Relaxed structures from a DFT study of an adlayer of atomic H on Si-terminated NiSi2(111)

They can include metastable forms and reference structures, such as a clean host or a free molecule. Learned potentials proposed many of the starting structures, and made any amorphous part.

A slab (HNi36Si72), relaxed in rev-vdW-DF2 with the first 54 atoms held:
109
Lattice="11.5344 0 0 -5.7672 9.9891 0 0 0 25" pbc="T T F"
Si 0 2.22 6
Si 3.845 2.22 6
Si 7.69 2.22 6
Si -1.922 5.55 6
Si 1.922 5.55 6
Si 5.767 5.55 6
Si -3.845 8.879 6
Si 0 8.879 6
Si 3.845 8.879 6
Ni 1.922 1.11 6.785
Ni 5.767 1.11 6.785
Ni 9.612 1.11 6.785
Ni 0 4.44 6.785
Ni 3.845 4.44 6.785
Ni 7.69 4.44 6.785
Ni -1.922 7.769 6.785
Ni 1.922 7.769 6.785
Ni 5.767 7.769 6.785
Si 0 0 7.57
Si 3.845 0 7.57
Si 7.69 0 7.57
Si -1.922 3.33 7.57
Si 1.922 3.33 7.57
Si 5.767 3.33 7.57
Si -3.845 6.659 7.57
Si 0 6.659 7.57
Si 3.845 6.659 7.57
Si 1.922 1.11 9.139
Si 5.767 1.11 9.139
Si 9.612 1.11 9.139
Si 0 4.44 9.139
Si 3.845 4.44 9.139
Si 7.69 4.44 9.139
Si -1.922 7.769 9.139
Si 1.922 7.769 9.139
Si 5.767 7.769 9.139
Ni 0 0 9.924
Ni 3.845 0 9.924
Ni 7.69 0 9.924
Ni -1.922 3.33 9.924
Ni 1.922 3.33 9.924
Ni 5.767 3.33 9.924
Ni -3.845 6.659 9.924
Ni 0 6.659 9.924
Ni 3.845 6.659 9.924
Si 0 2.22 10.709
Si 3.845 2.22 10.709
Si 7.69 2.22 10.709
Si -1.922 5.55 10.709
Si 1.922 5.55 10.709
Si 5.767 5.55 10.709
Si -3.845 8.879 10.709
Si 0 8.879 10.709
Si 3.845 8.879 10.709
Si -1.892 3.309 12.275
Si 1.955 3.311 12.263
Si 5.802 3.31 12.274
Si -3.812 6.64 12.277
Si 0.033 6.643 12.275
Si 3.878 6.642 12.275
Si -5.736 9.969 12.275
Si -1.888 9.968 12.274
Si 1.956 9.969 12.279
Ni 0.04 2.203 13.056
Ni 3.873 2.203 13.054
Ni 7.724 2.198 13.07
Ni -1.884 5.527 13.061
Ni 1.956 5.523 13.056
Ni 5.798 5.527 13.062
Ni -3.81 8.863 13.062
Ni 0.035 8.859 13.07
Ni 3.879 8.859 13.068
Si 5.799 1.091 13.833
Si 9.654 1.09 13.836
Si 1.96 7.743 13.836
Si 1.959 1.09 13.853
Si 0.038 4.418 13.854
Si 3.88 4.418 13.853
Si 7.727 4.422 13.854
Si -1.889 7.745 13.854
Si 5.807 7.746 13.852
Si 0.057 2.188 15.434
Si 3.898 2.189 15.433
Si -1.861 5.514 15.447
Si 1.978 5.516 15.434
Si 5.82 5.513 15.446
Si -3.787 8.852 15.446
Si 7.747 2.19 15.473
Si 0.053 8.844 15.472
Si 3.907 8.843 15.469
Ni 5.81 1.085 16.116
Ni 9.681 1.082 16.119
Ni 1.98 7.723 16.12
Ni 1.978 1.081 16.16
Ni 0.059 4.405 16.162
Ni 3.898 4.406 16.161
Ni 7.747 4.413 16.162
Ni -1.872 7.732 16.161
Ni 5.832 7.731 16.158
Si -1.866 3.285 16.894
Si 1.978 3.297 16.865
Si 5.819 3.286 16.892
Si -3.789 6.627 16.874
Si 0.067 6.632 16.894
Si 3.89 6.631 16.893
Si -5.72 9.963 16.893
Si -1.859 9.965 16.892
Si 1.979 9.956 16.901
H 1.968 9.962 18.406

A slab (HNi36Si72), relaxed in rev-vdW-DF2 with the first 54 atoms held:
109
Lattice="11.5344 0 0 -5.7672 9.9891 0 0 0 25" pbc="T T F"
Si 0 2.22 6
Si 3.845 2.22 6
Si 7.69 2.22 6
Si -1.922 5.55 6
Si 1.922 5.55 6
Si 5.767 5.55 6
Si -3.845 8.879 6
Si 0 8.879 6
Si 3.845 8.879 6
Ni 1.922 1.11 6.785
Ni 5.767 1.11 6.785
Ni 9.612 1.11 6.785
Ni 0 4.44 6.785
Ni 3.845 4.44 6.785
Ni 7.69 4.44 6.785
Ni -1.922 7.769 6.785
Ni 1.922 7.769 6.785
Ni 5.767 7.769 6.785
Si 0 0 7.57
Si 3.845 0 7.57
Si 7.69 0 7.57
Si -1.922 3.33 7.57
Si 1.922 3.33 7.57
Si 5.767 3.33 7.57
Si -3.845 6.659 7.57
Si 0 6.659 7.57
Si 3.845 6.659 7.57
Si 1.922 1.11 9.139
Si 5.767 1.11 9.139
Si 9.612 1.11 9.139
Si 0 4.44 9.139
Si 3.845 4.44 9.139
Si 7.69 4.44 9.139
Si -1.922 7.769 9.139
Si 1.922 7.769 9.139
Si 5.767 7.769 9.139
Ni 0 0 9.924
Ni 3.845 0 9.924
Ni 7.69 0 9.924
Ni -1.922 3.33 9.924
Ni 1.922 3.33 9.924
Ni 5.767 3.33 9.924
Ni -3.845 6.659 9.924
Ni 0 6.659 9.924
Ni 3.845 6.659 9.924
Si 0 2.22 10.709
Si 3.845 2.22 10.709
Si 7.69 2.22 10.709
Si -1.922 5.55 10.709
Si 1.922 5.55 10.709
Si 5.767 5.55 10.709
Si -3.845 8.879 10.709
Si 0 8.879 10.709
Si 3.845 8.879 10.709
Si -1.89 3.312 12.26
Si 1.954 3.312 12.271
Si 5.802 3.31 12.271
Si -3.81 6.638 12.271
Si 0.035 6.638 12.271
Si 3.879 6.639 12.276
Si -5.736 9.971 12.271
Si -1.887 9.968 12.314
Si 1.96 9.971 12.271
Ni 0.025 2.205 13.051
Ni 3.88 2.216 13.059
Ni 7.734 2.205 13.054
Ni -1.886 5.52 13.054
Ni 1.957 5.527 13.067
Ni 5.807 5.526 13.066
Ni 0.055 8.85 13.06
Ni -3.823 8.85 13.059
Ni 3.882 8.86 13.067
Si 1.948 1.095 13.846
Si 5.814 1.092 13.851
Si 9.65 1.088 13.85
Si 0.038 4.418 13.851
Si 3.884 4.431 13.855
Si 7.729 4.418 13.852
Si -1.882 7.739 13.851
Si 1.975 7.739 13.855
Si 5.794 7.739 13.855
H -1.875 9.962 14.841
Si 0.03 2.203 15.424
Si 7.767 2.201 15.427
Si 3.901 2.254 15.43
Si -1.866 5.493 15.428
Si -3.845 8.814 15.429
Si 0.116 8.813 15.432
Si 1.972 5.514 15.452
Si 5.83 5.514 15.452
Si 3.902 8.854 15.452
Ni 1.903 1.121 16.155
Ni 5.895 1.119 16.159
Ni 9.667 1.081 16.163
Ni 0.053 4.406 16.164
Ni 3.902 4.432 16.177
Ni 7.75 4.405 16.165
Ni -1.863 7.655 16.158
Ni 2.002 7.725 16.178
Ni 5.804 7.725 16.177
Si -1.869 9.959 16.421
Si -1.865 3.297 16.872
Si 1.972 3.308 16.893
Si 5.832 3.305 16.896
Si -3.791 6.617 16.896
Si 0.06 6.616 16.898
Si 3.903 6.627 16.897
Si -5.724 9.958 16.893
Si 1.989 9.96 16.898

A slab (H3Ni36Si72), relaxed in rev-vdW-DF2 with the first 54 atoms held:
111
Lattice="11.5344 0 0 -5.7672 9.9891 0 0 0 25" pbc="T T F"
Si 0 2.22 6
Si 3.845 2.22 6
Si 7.69 2.22 6
Si -1.922 5.55 6
Si 1.922 5.55 6
Si 5.767 5.55 6
Si -3.845 8.879 6
Si 0 8.879 6
Si 3.845 8.879 6
Ni 1.922 1.11 6.785
Ni 5.767 1.11 6.785
Ni 9.612 1.11 6.785
Ni 0 4.44 6.785
Ni 3.845 4.44 6.785
Ni 7.69 4.44 6.785
Ni -1.922 7.769 6.785
Ni 1.922 7.769 6.785
Ni 5.767 7.769 6.785
Si 0 0 7.57
Si 3.845 0 7.57
Si 7.69 0 7.57
Si -1.922 3.33 7.57
Si 1.922 3.33 7.57
Si 5.767 3.33 7.57
Si -3.845 6.659 7.57
Si 0 6.659 7.57
Si 3.845 6.659 7.57
Si 1.922 1.11 9.139
Si 5.767 1.11 9.139
Si 9.612 1.11 9.139
Si 0 4.44 9.139
Si 3.845 4.44 9.139
Si 7.69 4.44 9.139
Si -1.922 7.769 9.139
Si 1.922 7.769 9.139
Si 5.767 7.769 9.139
Ni 0 0 9.924
Ni 3.845 0 9.924
Ni 7.69 0 9.924
Ni -1.922 3.33 9.924
Ni 1.922 3.33 9.924
Ni 5.767 3.33 9.924
Ni -3.845 6.659 9.924
Ni 0 6.659 9.924
Ni 3.845 6.659 9.924
Si 0 2.22 10.709
Si 3.845 2.22 10.709
Si 7.69 2.22 10.709
Si -1.922 5.55 10.709
Si 1.922 5.55 10.709
Si 5.767 5.55 10.709
Si -3.845 8.879 10.709
Si 0 8.879 10.709
Si 3.845 8.879 10.709
Si -1.891 3.311 12.269
Si 1.955 3.312 12.281
Si 5.801 3.31 12.27
Si -3.814 6.642 12.288
Si 0.032 6.641 12.281
Si 3.876 6.639 12.281
Si -5.734 9.969 12.286
Si -1.892 9.97 12.288
Si 1.954 9.971 12.269
Ni 7.724 2.2 13.047
Ni 0.024 2.2 13.052
Ni 3.891 2.202 13.053
Ni -1.895 5.519 13.053
Ni 1.955 5.53 13.058
Ni 5.806 5.518 13.053
Ni -3.811 8.859 13.09
Ni 0.039 8.87 13.053
Ni 3.873 8.868 13.052
Si 1.959 1.104 13.808
Si 5.809 1.092 13.846
Si 9.643 1.092 13.843
Si 7.726 4.411 13.847
Si -1.875 7.741 13.81
Si 5.791 7.74 13.808
Si 0.038 4.42 13.854
Si 3.878 4.42 13.858
Si 1.958 7.746 13.854
Si 7.744 2.188 15.421
Si 1.98 5.516 15.449
Si 0.049 2.194 15.459
Si 3.908 2.193 15.461
Si -1.863 5.507 15.458
Si 5.822 5.507 15.461
Si -3.787 8.845 15.538
Si 0.066 8.848 15.458
Si 3.892 8.849 15.459
Ni 1.979 1.101 16.067
Ni 5.836 1.083 16.138
Ni 9.655 1.085 16.134
Ni 7.747 4.393 16.138
Ni -1.844 7.724 16.07
Ni 5.803 7.724 16.067
Ni 0.061 4.409 16.162
Ni 3.899 4.408 16.166
Ni 1.979 7.732 16.162
Si -1.875 3.293 16.887
Si 1.976 3.279 16.898
Si 5.829 3.294 16.891
Si -3.788 6.634 16.902
Si 0.041 6.635 16.896
Si 3.915 6.638 16.897
Si -5.704 9.952 16.899
Si -1.873 9.952 16.902
Si 1.977 9.966 16.887
H -3.797 6.723 18.404
H -5.639 9.915 18.403
H -1.954 9.915 18.404

A slab (H3Ni36Si72), relaxed in rev-vdW-DF2 with the first 54 atoms held:
111
Lattice="11.5344 0 0 -5.7672 9.9891 0 0 0 25" pbc="T T F"
Si 0 2.22 6
Si 3.845 2.22 6
Si 7.69 2.22 6
Si -1.922 5.55 6
Si 1.922 5.55 6
Si 5.767 5.55 6
Si -3.845 8.879 6
Si 0 8.879 6
Si 3.845 8.879 6
Ni 1.922 1.11 6.785
Ni 5.767 1.11 6.785
Ni 9.612 1.11 6.785
Ni 0 4.44 6.785
Ni 3.845 4.44 6.785
Ni 7.69 4.44 6.785
Ni -1.922 7.769 6.785
Ni 1.922 7.769 6.785
Ni 5.767 7.769 6.785
Si 0 0 7.57
Si 3.845 0 7.57
Si 7.69 0 7.57
Si -1.922 3.33 7.57
Si 1.922 3.33 7.57
Si 5.767 3.33 7.57
Si -3.845 6.659 7.57
Si 0 6.659 7.57
Si 3.845 6.659 7.57
Si 1.922 1.11 9.139
Si 5.767 1.11 9.139
Si 9.612 1.11 9.139
Si 0 4.44 9.139
Si 3.845 4.44 9.139
Si 7.69 4.44 9.139
Si -1.922 7.769 9.139
Si 1.922 7.769 9.139
Si 5.767 7.769 9.139
Ni 0 0 9.924
Ni 3.845 0 9.924
Ni 7.69 0 9.924
Ni -1.922 3.33 9.924
Ni 1.922 3.33 9.924
Ni 5.767 3.33 9.924
Ni -3.845 6.659 9.924
Ni 0 6.659 9.924
Ni 3.845 6.659 9.924
Si 0 2.22 10.709
Si 3.845 2.22 10.709
Si 7.69 2.22 10.709
Si -1.922 5.55 10.709
Si 1.922 5.55 10.709
Si 5.767 5.55 10.709
Si -3.845 8.879 10.709
Si 0 8.879 10.709
Si 3.845 8.879 10.709
Si -1.89 3.311 12.274
Si 1.954 3.308 12.282
Si 5.8 3.311 12.269
Si -3.811 6.644 12.28
Si 0.032 6.642 12.281
Si 3.877 6.638 12.27
Si -5.734 9.969 12.286
Si -1.889 9.971 12.289
Si 1.955 9.97 12.28
Ni 7.723 2.206 13.046
Ni 1.962 5.526 13.048
Ni 5.803 5.526 13.045
Ni 0.027 2.201 13.062
Ni 3.887 2.211 13.051
Ni -1.893 5.524 13.052
Ni 3.88 8.85 13.051
Ni -3.813 8.857 13.07
Ni 0.039 8.861 13.059
Si 1.964 1.093 13.815
Si 5.805 1.091 13.845
Si 9.642 1.085 13.817
Si 0.037 4.424 13.841
Si 7.724 4.418 13.846
Si -1.879 7.746 13.841
Si 5.802 7.741 13.844
Si 3.885 4.423 13.862
Si 1.959 7.74 13.858
Si 1.987 5.513 15.437
Si 5.83 5.515 15.428
Si 0.049 2.192 15.493
Si 3.908 2.197 15.461
Si 7.744 2.186 15.45
Si -1.867 5.508 15.462
Si 0.061 8.845 15.472
Si 3.899 8.838 15.457
Si -3.781 8.851 15.503
Ni 1.985 1.099 16.072
Ni 5.827 1.078 16.13
Ni 9.652 1.061 16.078
Ni 0.071 4.42 16.122
Ni 7.737 4.405 16.133
Ni -1.86 7.722 16.122
Ni 5.826 7.724 16.129
Ni 3.913 4.418 16.169
Ni 1.979 7.727 16.164
Si -1.86 3.284 16.919
Si 1.977 3.282 16.913
Si 5.833 3.287 16.897
Si -3.786 6.619 16.903
Si 0.049 6.621 16.896
Si 3.911 6.633 16.88
Si -5.705 9.968 16.9
Si -1.872 9.959 16.922
Si 1.989 9.976 16.904
H 0.083 0.013 18.403
H -1.831 3.267 18.424
H -1.924 9.941 18.426

A slab (H3Ni36Si72), relaxed in rev-vdW-DF2 with the first 54 atoms held:
111
Lattice="11.5344 0 0 -5.7672 9.9891 0 0 0 25" pbc="T T F"
Si 0 2.22 6
Si 3.845 2.22 6
Si 7.69 2.22 6
Si -1.922 5.55 6
Si 1.922 5.55 6
Si 5.767 5.55 6
Si -3.845 8.879 6
Si 0 8.879 6
Si 3.845 8.879 6
Ni 1.922 1.11 6.785
Ni 5.767 1.11 6.785
Ni 9.612 1.11 6.785
Ni 0 4.44 6.785
Ni 3.845 4.44 6.785
Ni 7.69 4.44 6.785
Ni -1.922 7.769 6.785
Ni 1.922 7.769 6.785
Ni 5.767 7.769 6.785
Si 0 0 7.57
Si 3.845 0 7.57
Si 7.69 0 7.57
Si -1.922 3.33 7.57
Si 1.922 3.33 7.57
Si 5.767 3.33 7.57
Si -3.845 6.659 7.57
Si 0 6.659 7.57
Si 3.845 6.659 7.57
Si 1.922 1.11 9.139
Si 5.767 1.11 9.139
Si 9.612 1.11 9.139
Si 0 4.44 9.139
Si 3.845 4.44 9.139
Si 7.69 4.44 9.139
Si -1.922 7.769 9.139
Si 1.922 7.769 9.139
Si 5.767 7.769 9.139
Ni 0 0 9.924
Ni 3.845 0 9.924
Ni 7.69 0 9.924
Ni -1.922 3.33 9.924
Ni 1.922 3.33 9.924
Ni 5.767 3.33 9.924
Ni -3.845 6.659 9.924
Ni 0 6.659 9.924
Ni 3.845 6.659 9.924
Si 0 2.22 10.709
Si 3.845 2.22 10.709
Si 7.69 2.22 10.709
Si -1.922 5.55 10.709
Si 1.922 5.55 10.709
Si 5.767 5.55 10.709
Si -3.845 8.879 10.709
Si 0 8.879 10.709
Si 3.845 8.879 10.709
Si -1.89 3.312 12.281
Si 1.954 3.311 12.281
Si 5.799 3.311 12.278
Si -3.813 6.64 12.281
Si 0.032 6.641 12.278
Si 3.877 6.641 12.281
Si -5.735 9.97 12.278
Si -1.89 9.971 12.281
Si 1.954 9.97 12.281
Ni 0.034 2.198 13.051
Ni 3.881 2.201 13.051
Ni 7.723 2.201 13.052
Ni -1.887 5.531 13.051
Ni 1.955 5.53 13.052
Ni 5.801 5.528 13.051
Ni -3.812 8.86 13.052
Ni 0.034 8.857 13.051
Ni 3.881 8.861 13.051
Si 1.958 1.089 13.848
Si 5.803 1.09 13.848
Si 9.648 1.089 13.848
Si 0.036 4.419 13.848
Si 3.881 4.419 13.848
Si 7.725 4.419 13.848
Si -1.887 7.749 13.848
Si 1.958 7.748 13.848
Si 5.803 7.749 13.848
Si 0.055 2.182 15.465
Si 3.905 2.191 15.465
Si 7.739 2.191 15.464
Si -1.862 5.521 15.465
Si 1.972 5.521 15.464
Si 5.822 5.511 15.465
Si 0.055 8.841 15.465
Si -3.796 8.851 15.464
Si 3.906 8.851 15.465
Ni 1.987 1.084 16.126
Ni 5.822 1.067 16.126
Ni 9.656 1.084 16.127
Ni 0.055 4.396 16.126
Ni 3.889 4.414 16.127
Ni 7.755 4.413 16.126
Ni -1.878 7.744 16.127
Ni 1.988 7.743 16.126
Ni 5.823 7.726 16.126
Si -1.869 3.3 16.91
Si 1.975 3.299 16.91
Si 5.822 3.298 16.935
Si -3.792 6.628 16.91
Si 0.055 6.628 16.935
Si 3.898 6.629 16.91
Si -5.712 9.957 16.935
Si -1.869 9.959 16.91
Si 1.975 9.958 16.91
H 5.817 3.302 18.441
H 0.051 6.631 18.441
H -5.717 9.96 18.44

A slab (H6Ni36Si72), relaxed in rev-vdW-DF2 with the first 54 atoms held:
114
Lattice="11.5344 0 0 -5.7672 9.9891 0 0 0 25" pbc="T T F"
Si 0 2.22 6
Si 3.845 2.22 6
Si 7.69 2.22 6
Si -1.922 5.55 6
Si 1.922 5.55 6
Si 5.767 5.55 6
Si -3.845 8.879 6
Si 0 8.879 6
Si 3.845 8.879 6
Ni 1.922 1.11 6.785
Ni 5.767 1.11 6.785
Ni 9.612 1.11 6.785
Ni 0 4.44 6.785
Ni 3.845 4.44 6.785
Ni 7.69 4.44 6.785
Ni -1.922 7.769 6.785
Ni 1.922 7.769 6.785
Ni 5.767 7.769 6.785
Si 0 0 7.57
Si 3.845 0 7.57
Si 7.69 0 7.57
Si -1.922 3.33 7.57
Si 1.922 3.33 7.57
Si 5.767 3.33 7.57
Si -3.845 6.659 7.57
Si 0 6.659 7.57
Si 3.845 6.659 7.57
Si 1.922 1.11 9.139
Si 5.767 1.11 9.139
Si 9.612 1.11 9.139
Si 0 4.44 9.139
Si 3.845 4.44 9.139
Si 7.69 4.44 9.139
Si -1.922 7.769 9.139
Si 1.922 7.769 9.139
Si 5.767 7.769 9.139
Ni 0 0 9.924
Ni 3.845 0 9.924
Ni 7.69 0 9.924
Ni -1.922 3.33 9.924
Ni 1.922 3.33 9.924
Ni 5.767 3.33 9.924
Ni -3.845 6.659 9.924
Ni 0 6.659 9.924
Ni 3.845 6.659 9.924
Si 0 2.22 10.709
Si 3.845 2.22 10.709
Si 7.69 2.22 10.709
Si -1.922 5.55 10.709
Si 1.922 5.55 10.709
Si 5.767 5.55 10.709
Si -3.845 8.879 10.709
Si 0 8.879 10.709
Si 3.845 8.879 10.709
Si -1.896 3.309 12.296
Si 1.953 3.312 12.298
Si 5.796 3.309 12.278
Si -3.817 6.643 12.288
Si 0.031 6.646 12.296
Si 3.877 6.641 12.289
Si -5.735 9.97 12.289
Si -1.891 9.975 12.278
Si 1.953 9.971 12.277
Ni 3.883 2.198 13.037
Ni 7.712 2.194 13.036
Ni 5.8 5.53 13.036
Ni -3.811 8.861 13.036
Ni 0.034 8.873 13.036
Ni 3.88 8.859 13.033
Ni 0.03 2.189 13.064
Ni -1.9 5.537 13.061
Ni 1.964 5.538 13.064
Si 1.967 1.088 13.825
Si 9.634 1.086 13.823
Si 0.033 4.42 13.764
Si 3.886 4.412 13.825
Si 7.717 4.41 13.822
Si 5.802 7.749 13.795
Si -1.884 7.761 13.822
Si 1.954 7.762 13.823
Si 5.8 1.091 13.867
Si 7.731 2.18 15.447
Si 0.054 8.863 15.447
Si 0.057 2.174 15.529
Si 3.913 2.18 15.451
Si -1.879 5.524 15.526
Si 1.99 5.523 15.529
Si 5.82 5.52 15.476
Si -3.793 8.848 15.476
Si 3.904 8.845 15.476
Ni 0.055 4.408 15.998
Ni 5.824 7.736 16.04
Ni 1.997 1.073 16.086
Ni 9.649 1.071 16.082
Ni 3.915 4.393 16.086
Ni 7.729 4.393 16.082
Ni -1.863 7.758 16.082
Ni 1.974 7.757 16.082
Ni 5.824 1.077 16.173
Si -1.863 3.299 16.892
Si 1.973 3.3 16.895
Si 5.823 3.313 16.914
Si -3.795 6.631 16.913
Si 0.056 6.623 16.892
Si 3.908 6.632 16.917
Si -5.712 9.948 16.917
Si -1.88 9.949 16.914
Si 1.989 9.951 16.91
H -1.746 3.375 18.39
H 1.84 3.377 18.391
H 0.048 6.484 18.389
H -3.784 6.624 18.417
H 3.888 6.63 18.422
H -5.72 9.966 18.422

A slab (H6Ni36Si72), relaxed in rev-vdW-DF2 with the first 54 atoms held:
114
Lattice="11.5344 0 0 -5.7672 9.9891 0 0 0 25" pbc="T T F"
Si 0 2.22 6
Si 3.845 2.22 6
Si 7.69 2.22 6
Si -1.922 5.55 6
Si 1.922 5.55 6
Si 5.767 5.55 6
Si -3.845 8.879 6
Si 0 8.879 6
Si 3.845 8.879 6
Ni 1.922 1.11 6.785
Ni 5.767 1.11 6.785
Ni 9.612 1.11 6.785
Ni 0 4.44 6.785
Ni 3.845 4.44 6.785
Ni 7.69 4.44 6.785
Ni -1.922 7.769 6.785
Ni 1.922 7.769 6.785
Ni 5.767 7.769 6.785
Si 0 0 7.57
Si 3.845 0 7.57
Si 7.69 0 7.57
Si -1.922 3.33 7.57
Si 1.922 3.33 7.57
Si 5.767 3.33 7.57
Si -3.845 6.659 7.57
Si 0 6.659 7.57
Si 3.845 6.659 7.57
Si 1.922 1.11 9.139
Si 5.767 1.11 9.139
Si 9.612 1.11 9.139
Si 0 4.44 9.139
Si 3.845 4.44 9.139
Si 7.69 4.44 9.139
Si -1.922 7.769 9.139
Si 1.922 7.769 9.139
Si 5.767 7.769 9.139
Ni 0 0 9.924
Ni 3.845 0 9.924
Ni 7.69 0 9.924
Ni -1.922 3.33 9.924
Ni 1.922 3.33 9.924
Ni 5.767 3.33 9.924
Ni -3.845 6.659 9.924
Ni 0 6.659 9.924
Ni 3.845 6.659 9.924
Si 0 2.22 10.709
Si 3.845 2.22 10.709
Si 7.69 2.22 10.709
Si -1.922 5.55 10.709
Si 1.922 5.55 10.709
Si 5.767 5.55 10.709
Si -3.845 8.879 10.709
Si 0 8.879 10.709
Si 3.845 8.879 10.709
Si -1.891 3.311 12.286
Si 1.955 3.307 12.276
Si 5.797 3.307 12.288
Si -3.812 6.641 12.298
Si 0.03 6.636 12.286
Si 3.876 6.639 12.296
Si -5.731 9.976 12.288
Si -1.887 9.97 12.279
Si 1.953 9.971 12.287
Ni 0.041 2.204 13.039
Ni 3.876 2.19 13.032
Ni 7.718 2.193 13.041
Ni -1.885 5.529 13.048
Ni 1.954 5.52 13.04
Ni -3.801 8.872 13.045
Ni 0.034 8.861 13.035
Ni 5.796 5.521 13.063
Ni 3.878 8.866 13.056
Si 5.801 1.09 13.83
Si 9.654 1.099 13.819
Si 0.038 4.416 13.846
Si 3.875 4.401 13.822
Si 7.73 4.412 13.815
Si -1.882 7.745 13.825
Si 1.951 7.742 13.782
Si 5.814 7.754 13.772
Si 1.958 1.096 13.852
Si 3.901 2.174 15.445
Si 0.067 2.188 15.45
Si 7.743 2.18 15.481
Si -1.851 5.517 15.489
Si 1.975 5.511 15.478
Si 5.83 5.495 15.529
Si 0.059 8.843 15.476
Si -3.78 8.851 15.485
Si 3.907 8.852 15.523
Ni 1.983 7.732 16.022
Ni 5.834 7.726 16.009
Ni 1.987 1.079 16.135
Ni 5.816 1.069 16.092
Ni 9.678 1.093 16.078
Ni 0.066 4.394 16.128
Ni 3.89 4.384 16.082
Ni 7.77 4.395 16.072
Ni -1.861 7.744 16.085
Si -1.866 3.288 16.911
Si 1.99 3.293 16.91
Si 5.831 3.289 16.92
Si -3.786 6.626 16.893
Si 0.07 6.637 16.915
Si 3.907 6.626 16.881
Si -5.71 9.938 16.903
Si 1.983 9.944 16.905
Si -1.851 9.95 16.923
H 5.874 3.351 18.423
H 7.672 6.617 18.394
H 0.11 6.658 18.419
H 3.949 6.679 18.383
H 5.776 9.835 18.403
H 2.027 9.904 18.407

A slab (H6Ni36Si72), relaxed in rev-vdW-DF2 with the first 54 atoms held:
114
Lattice="11.5344 0 0 -5.7672 9.9891 0 0 0 25" pbc="T T F"
Si 0 2.22 6
Si 3.845 2.22 6
Si 7.69 2.22 6
Si -1.922 5.55 6
Si 1.922 5.55 6
Si 5.767 5.55 6
Si -3.845 8.879 6
Si 0 8.879 6
Si 3.845 8.879 6
Ni 1.922 1.11 6.785
Ni 5.767 1.11 6.785
Ni 9.612 1.11 6.785
Ni 0 4.44 6.785
Ni 3.845 4.44 6.785
Ni 7.69 4.44 6.785
Ni -1.922 7.769 6.785
Ni 1.922 7.769 6.785
Ni 5.767 7.769 6.785
Si 0 0 7.57
Si 3.845 0 7.57
Si 7.69 0 7.57
Si -1.922 3.33 7.57
Si 1.922 3.33 7.57
Si 5.767 3.33 7.57
Si -3.845 6.659 7.57
Si 0 6.659 7.57
Si 3.845 6.659 7.57
Si 1.922 1.11 9.139
Si 5.767 1.11 9.139
Si 9.612 1.11 9.139
Si 0 4.44 9.139
Si 3.845 4.44 9.139
Si 7.69 4.44 9.139
Si -1.922 7.769 9.139
Si 1.922 7.769 9.139
Si 5.767 7.769 9.139
Ni 0 0 9.924
Ni 3.845 0 9.924
Ni 7.69 0 9.924
Ni -1.922 3.33 9.924
Ni 1.922 3.33 9.924
Ni 5.767 3.33 9.924
Ni -3.845 6.659 9.924
Ni 0 6.659 9.924
Ni 3.845 6.659 9.924
Si 0 2.22 10.709
Si 3.845 2.22 10.709
Si 7.69 2.22 10.709
Si -1.922 5.55 10.709
Si 1.922 5.55 10.709
Si 5.767 5.55 10.709
Si -3.845 8.879 10.709
Si 0 8.879 10.709
Si 3.845 8.879 10.709
Si -1.89 3.31 12.289
Si 1.956 3.31 12.29
Si 5.8 3.311 12.289
Si -3.811 6.64 12.29
Si 0.033 6.64 12.289
Si 3.877 6.64 12.289
Si -5.734 9.97 12.289
Si -1.89 9.97 12.289
Si 1.956 9.969 12.29
Ni 0.035 2.2 13.043
Ni 3.88 2.199 13.043
Ni 7.724 2.199 13.043
Ni -1.887 5.529 13.043
Ni 1.957 5.529 13.043
Ni 5.802 5.53 13.043
Ni -3.81 8.859 13.043
Ni 0.035 8.859 13.043
Ni 3.88 8.858 13.043
Si 1.959 1.083 13.82
Si 5.799 1.091 13.82
Si 9.653 1.092 13.82
Si 0.032 4.421 13.82
Si 3.886 4.421 13.82
Si 7.726 4.413 13.82
Si 1.959 7.742 13.82
Si -1.881 7.751 13.82
Si 5.799 7.751 13.82
Si 0.06 2.181 15.487
Si 3.911 2.181 15.487
Si 7.752 2.186 15.487
Si -1.856 5.51 15.487
Si 1.985 5.515 15.487
Si 5.827 5.511 15.487
Si -3.782 8.845 15.487
Si 0.06 8.84 15.487
Si 3.911 8.84 15.487
Ni 1.985 1.08 16.077
Ni 5.838 1.068 16.076
Ni 9.668 1.069 16.077
Ni 0.07 4.398 16.076
Ni 3.901 4.398 16.077
Ni 7.752 4.41 16.077
Ni -1.866 7.728 16.077
Ni 1.985 7.74 16.077
Ni 5.838 7.728 16.076
Si -1.861 3.294 16.908
Si 1.983 3.294 16.919
Si 5.828 3.292 16.908
Si -3.784 6.623 16.919
Si 0.061 6.622 16.908
Si 3.906 6.623 16.908
Si -5.706 9.952 16.908
Si -1.861 9.953 16.908
Si 1.983 9.953 16.919
H -1.862 3.296 18.411
H 5.826 3.289 18.412
H 0.06 6.619 18.411
H 3.906 6.625 18.412
H -5.708 9.948 18.411
H -1.861 9.955 18.412
